Relaxed crystal structures

Co2ZrSe3 (R-3m), relaxed in r2SCAN+rVV10:
{"group": "R-3m", "cell": {"a": 3.894, "c": 27.352}, "sites": [["Co", "6c", 0, 0, 0.1892], ["Zr", "3a", 0, 0, 0], ["Se", "3b", 0, 0, 0.5], ["Se", "6c", 0, 0, 0.2768]]}

Co2ZrSe3 (P21/m), relaxed in r2SCAN+rVV10:
{"group": "P2_1/m", "cell": {"a": 6.687, "b": 3.743, "c": 20.455, "beta": 95.52}, "sites": [["Co", "2e", 0.0127, 0.25, 0.0393], ["Co", "2e", 0.5129, 0.25, 0.0501], ["Co", "2e", 0.2778, 0.75, 0.0364], ["Co", "2e", 0.7438, 0.75, 0.0381], ["Se", "2e", 0.0345, 0.75, 0.1123], ["Se", "2e", 0.5343, 0.75, 0.127], ["Se", "2e", 0.3556, 0.25, 0.271], ["Se", "2e", 0.8559, 0.75, 0.2723], ["Zr", "2e", 0.7096, 0.25, 0.3487], ["Zr", "2e", 0.2107, 0.75, 0.3486], ["Se", "2e", 0.0633, 0.25, 0.4252], ["Se", "2e", 0.5625, 0.75, 0.4254]]}

Co2ZrSe3 (P21/m), relaxed in r2SCAN+rVV10:
{"group": "P2_1/m", "cell": {"a": 10.325, "b": 3.765, "c": 6.116, "beta": 85.4}, "sites": [["Se", "2e", 0.7385, 0.25, 0.2848], ["Se", "2e", 0.1021, 0.25, 0.3018], ["Se", "2e", 0.4045, 0.75, 0.2374], ["Zr", "2e", 0.9182, 0.75, 0.1936], ["Co", "2e", 0.1891, 0.75, 0.0879], ["Co", "2e", 0.4657, 0.75, 0.8582]]}

Co2ZrSe3 (P21/m), relaxed in r2SCAN+rVV10:
{"group": "P2_1/m", "cell": {"a": 6.607, "b": 3.735, "c": 61.749, "beta": 92.1}, "sites": [["Co", "2e", 0.0047, 0.25, 0.0128], ["Co", "2e", 0.504, 0.25, 0.0128], ["Co", "2e", 0.2553, 0.75, 0.0155], ["Co", "2e", 0.7553, 0.75, 0.0155], ["Co", "2e", 0.0148, 0.75, 0.0433], ["Co", "2e", 0.5147, 0.75, 0.0432], ["Co", "2e", 0.2635, 0.25, 0.0418], ["Co", "2e", 0.7648, 0.25, 0.0415], ["Se", "2e", 0.0211, 0.25, 0.0688], ["Se", "2e", 0.5254, 0.25, 0.0686], ["Se", "2e", 0.2976, 0.25, 0.1192], ["Se", "2e", 0.7983, 0.75, 0.1187], ["Zr", "2e", 0.6391, 0.25, 0.1444], ["Zr", "2e", 0.1378, 0.75, 0.1445], ["Se", "2e", 0.9779, 0.25, 0.1701], ["Se", "2e", 0.4791, 0.75, 0.17], ["Se", "2e", 0.3273, 0.25, 0.2195], ["Se", "2e", 0.8272, 0.75, 0.2195], ["Co", "2e", 0.6584, 0.25, 0.2336], ["Co", "2e", 0.1584, 0.75, 0.2336], ["Co", "2e", 0.3436, 0.25, 0.2581], ["Co", "2e", 0.8436, 0.75, 0.2581], ["Se", "2e", 0.6748, 0.25, 0.2721], ["Se", "2e", 0.1748, 0.75, 0.2721], ["Se", "2e", 0.3662, 0.25, 0.3239], ["Se", "2e", 0.8662, 0.75, 0.3239], ["Zr", "2e", 0.7065, 0.25, 0.3495], ["Zr", "2e", 0.2065, 0.75, 0.3495], ["Se", "2e", 0.0471, 0.25, 0.375], ["Se", "2e", 0.5471, 0.75, 0.375], ["Se", "2e", 0.3952, 0.25, 0.4243], ["Se", "2e", 0.8952, 0.75, 0.4243], ["Zr", "2e", 0.7356, 0.25, 0.4498], ["Zr", "2e", 0.2356, 0.75, 0.4498], ["Se", "2e", 0.076, 0.25, 0.4753], ["Se", "2e", 0.576, 0.75, 0.4753]]}

Co2ZrSe3 (C2/m), relaxed in r2SCAN+rVV10:
{"group": "C2/m", "cell": {"a": 82.497, "b": 3.741, "c": 6.597, "beta": 94.16}, "sites": [["Co", "4i", 0.0088, 0, 0.3368], ["Co", "4i", 0.2282, 0, 0.1031], ["Co", "4i", 0.2279, 0, 0.6073], ["Co", "4i", 0.2485, 0, 0.375], ["Co", "4i", 0.2489, 0, 0.8727], ["Co", "4i", 0.2703, 0, 0.1455], ["Co", "4i", 0.2707, 0, 0.6408], ["Co", "4i", 0.4912, 0, 0.1632], ["Zr", "4i", 0.0768, 0, 0.3814], ["Zr", "4i", 0.1519, 0, 0.4446], ["Zr", "4i", 0.348, 0, 0.0566], ["Zr", "4i", 0.4232, 0, 0.1186], ["Se", "4i", 0.0205, 0, 0.6739], ["Se", "4i", 0.0576, 0, 0.0318], ["Se", "4i", 0.0959, 0, 0.7303], ["Se", "4i", 0.1328, 0, 0.0943], ["Se", "4i", 0.1713, 0, 0.7931], ["Se", "4i", 0.2914, 0, 0.4093], ["Se", "4i", 0.291, 0, 0.9139], ["Se", "4i", 0.3291, 0, 0.7063], ["Se", "4i", 0.3673, 0, 0.4044], ["Se", "4i", 0.4041, 0, 0.7698], ["Se", "4i", 0.4424, 0, 0.4682], ["Se", "4i", 0.4795, 0, 0.826]]}
